Relaxed surfaces of Fe6CoGe (R-3m)

Miller indices refer to the conventional cell with roughly a = 4.0 Å, c = 20.0 Å. A slab's termination, or an adsorbate's site, needn't be the most stable one. Unless it was free, the lattice is the bulk crystal's, which may come from another functional.

A (0001) slab (4 Co, 24 Fe and 4 Ge atoms, net moment 72.5 μB), relaxed in r2SCAN:
32
Lattice="4.0512 0 0 0 7.0168 0 0 0 27.4431" pbc="T T F"
Ge 0 0.002 7.228
Fe 2.026 1.278 7.922
Fe 0 4.593 8.029
Fe 2.026 5.924 8.656
Fe 0 2.264 8.771
Fe 2.026 3.532 9.458
Fe 0 7.009 9.685
Co 2.026 1.183 10.397
Co 0 4.67 10.389
Fe 0 2.355 11.183
Fe 2.026 5.842 11.173
Fe 2.026 3.521 12.082
Fe 0 7.01 12.122
Fe 2.026 1.175 12.813
Fe 0 4.675 12.846
Ge 0 2.337 13.718
Ge 2.026 5.85 13.725
Fe 2.026 3.512 14.597
Fe 0 7.012 14.63
Fe 2.026 1.176 15.321
Fe 0 4.666 15.361
Fe 0 2.344 16.27
Fe 2.026 5.831 16.26
Co 0 7.003 17.046
Co 2.026 3.517 17.054
Fe 2.026 1.178 17.758
Fe 0 4.654 17.985
Fe 2.026 5.923 18.672
Fe 0 2.263 18.788
Fe 2.026 3.593 19.414
Fe 0 6.908 19.521
Ge 2.026 1.167 20.215

A (0001) slab (2 Co, 12 Fe and 2 Ge atoms, net moment 35.8 μB), relaxed in r2SCAN with the first 6 atoms held:
16
Lattice="4.0512 0 0 -2.0256 3.5084 0 0 0 26.5412" pbc="T T F"
Fe 0 2.339 11.171
Fe 0 0 12.103
Fe 2.026 1.169 12.82
Ge 0 2.339 13.722
Fe 0 0 14.623
Fe 2.026 1.169 15.34
Ge 0 0 7.158
Fe 2.026 1.169 7.925
Fe 0 2.339 8.626
Fe 0 0 9.651
Co 2.026 1.169 10.381
Fe 0 2.339 16.256
Co 0 0 17.026
Fe 2.026 1.169 17.925
Fe 0 2.339 18.622
Fe 0 0 19.35

A (01-18) slab (6 Co, 36 Fe and 6 Ge atoms, net moment 108.6 μB), relaxed in r2SCAN:
48
Lattice="4.0512 0 0 0 11.4792 0 0 0 24.4194" pbc="T T F"
Ge 2.026 2.904 6.977
Fe 0 1.472 7.055
Fe 2.026 5.72 7.11
Fe 0 9.956 7.08
Fe 2.026 0.044 7.214
Fe 0 4.365 7.226
Fe 0 7.199 7.186
Co 2.026 8.579 7.258
Ge 0 0.047 9.147
Fe 0 2.846 9.137
Fe 2.026 7.137 9.117
Fe 2.026 10.046 9.107
Fe 2.026 1.509 9.187
Fe 2.026 4.332 9.191
Co 0 5.742 9.178
Fe 0 8.649 9.197
Fe 0 7.167 11.148
Fe 2.026 0.014 11.157
Fe 0 1.5 11.241
Co 2.026 2.901 11.192
Fe 0 4.295 11.16
Fe 2.026 5.788 11.236
Ge 2.026 8.636 11.187
Fe 0 10.121 11.237
Co 0 0.041 13.228
Fe 2.026 1.442 13.178
Fe 2.026 4.3 13.182
Ge 0 5.786 13.232
Fe 0 8.633 13.183
Fe 0 2.929 13.263
Fe 2.026 7.254 13.271
Fe 2.026 10.127 13.259
Fe 0 1.434 15.233
Fe 2.026 5.773 15.222
Co 2.026 8.68 15.242
Fe 0 10.09 15.229
Fe 2.026 0.096 15.282
Ge 2.026 2.896 15.272
Fe 0 4.376 15.313
Fe 0 7.285 15.303
Fe 0 2.899 17.205
Co 0 5.843 17.161
Fe 2.026 7.223 17.233
Fe 2.026 10.057 17.193
Fe 2.026 4.466 17.34
Fe 0 8.702 17.309
Ge 0 0.039 17.443
Fe 2.026 1.471 17.364

A (11-20) slab (6 Co, 36 Fe and 6 Ge atoms, net moment 109.1 μB), relaxed in r2SCAN:
48
Lattice="7.0168 0 0 2.3389 6.6515 0 0 0 24.2679" pbc="T T F"
Ge 4.678 3.326 6.881
Fe 6.982 2.378 7.026
Fe 2.373 4.273 7.026
Fe 4.7 0.756 7.124
Fe 2.356 1.729 7.102
Fe 6.999 4.923 7.102
Fe 4.656 5.896 7.124
Co 0 0 7.219
Co 3.508 0 9.115
Fe 1.187 0.794 9.096
Fe 5.849 1.709 9.108
Fe 3.518 2.448 9.062
Ge 1.169 3.326 9.074
Fe 5.837 4.204 9.062
Fe 3.506 4.943 9.108
Fe 8.169 5.858 9.096
Co 0 0 11.124
Fe 4.681 0.778 11.133
Fe 2.347 1.707 11.122
Fe 7.021 2.429 11.122
Ge 4.678 3.326 11.101
Fe 2.335 4.223 11.122
Fe 7.009 4.945 11.122
Fe 4.675 5.874 11.133
Co 3.508 0 13.144
Fe 1.173 0.778 13.135
Fe 5.855 1.707 13.145
Fe 3.513 2.429 13.146
Fe 5.843 4.223 13.146
Fe 3.5 4.945 13.145
Fe 8.183 5.874 13.135
Ge 1.169 3.326 13.166
Co 0 0 15.153
Fe 4.695 0.794 15.172
Fe 2.341 1.709 15.16
Fe 7.027 2.448 15.206
Ge 4.678 3.326 15.194
Fe 2.329 4.204 15.206
Fe 7.015 4.943 15.16
Fe 4.66 5.858 15.172
Co 3.508 0 17.049
Fe 1.192 0.756 17.144
Fe 8.164 5.896 17.144
Fe 5.865 1.729 17.166
Fe 3.474 2.378 17.242
Fe 5.882 4.273 17.242
Fe 3.491 4.923 17.166
Ge 1.169 3.326 17.387

A (01-15) slab (8 Co, 48 Fe and 8 Ge atoms, net moment 146.2 μB), relaxed in r2SCAN:
64
Lattice="4.0512 0 0 0 17.7126 0 0 0 24.6799" pbc="T T F"
Co 0 17.5 7.321
Fe 2.026 16.191 7.548
Fe 0 7.483 7.598
Fe 2.026 5.997 7.724
Fe 0 14.819 7.827
Fe 0 4.744 8.136
Ge 2.026 3.286 8.205
Fe 2.026 13.531 8.179
Ge 0 12.096 8.289
Fe 0 1.916 8.575
Fe 2.026 10.713 8.608
Fe 2.026 0.518 8.992
Fe 0 9.424 9.135
Fe 2.026 7.959 9.202
Fe 0 16.704 9.412
Co 0 6.56 9.719
Co 2.026 15.335 9.782
Fe 2.026 5.192 10.036
Fe 0 13.981 10.127
Fe 0 3.723 10.326
Fe 2.026 12.523 10.388
Fe 2.026 2.402 10.637
Fe 0 11.254 10.765
Ge 0 0.973 11.002
Ge 2.026 9.804 11.007
Fe 0 8.38 11.319
Fe 2.026 17.218 11.299
Fe 2.026 7.062 11.679
Fe 0 15.886 11.775
Fe 0 5.595 11.956
Fe 2.026 14.407 12.027
Co 2.026 4.235 12.289
Co 0 13.068 12.391
Fe 0 2.896 12.653
Fe 2.026 11.709 12.724
Fe 2.026 1.417 12.905
Fe 0 10.242 13.001
Fe 0 0.086 13.381
Fe 2.026 8.923 13.361
Ge 0 7.499 13.673
Ge 2.026 16.33 13.678
Fe 2.026 6.049 13.915
Fe 0 14.901 14.043
Fe 0 4.78 14.292
Fe 2.026 13.58 14.354
Fe 2.026 3.322 14.553
Fe 0 12.112 14.644
Co 0 1.968 14.898
Co 2.026 10.744 14.961
Fe 2.026 0.599 15.268
Fe 2.026 7.879 15.545
Fe 0 9.344 15.478
Fe 0 16.785 15.688
Fe 0 6.59 16.072
Fe 2.026 15.387 16.105
Ge 2.026 5.207 16.391
Fe 0 3.772 16.501
Fe 2.026 12.559 16.544
Ge 0 14.018 16.475
Fe 2.026 2.485 16.853
Fe 0 11.307 16.956
Fe 0 1.112 17.131
Fe 2.026 9.82 17.082
Co 2.026 17.515 17.359
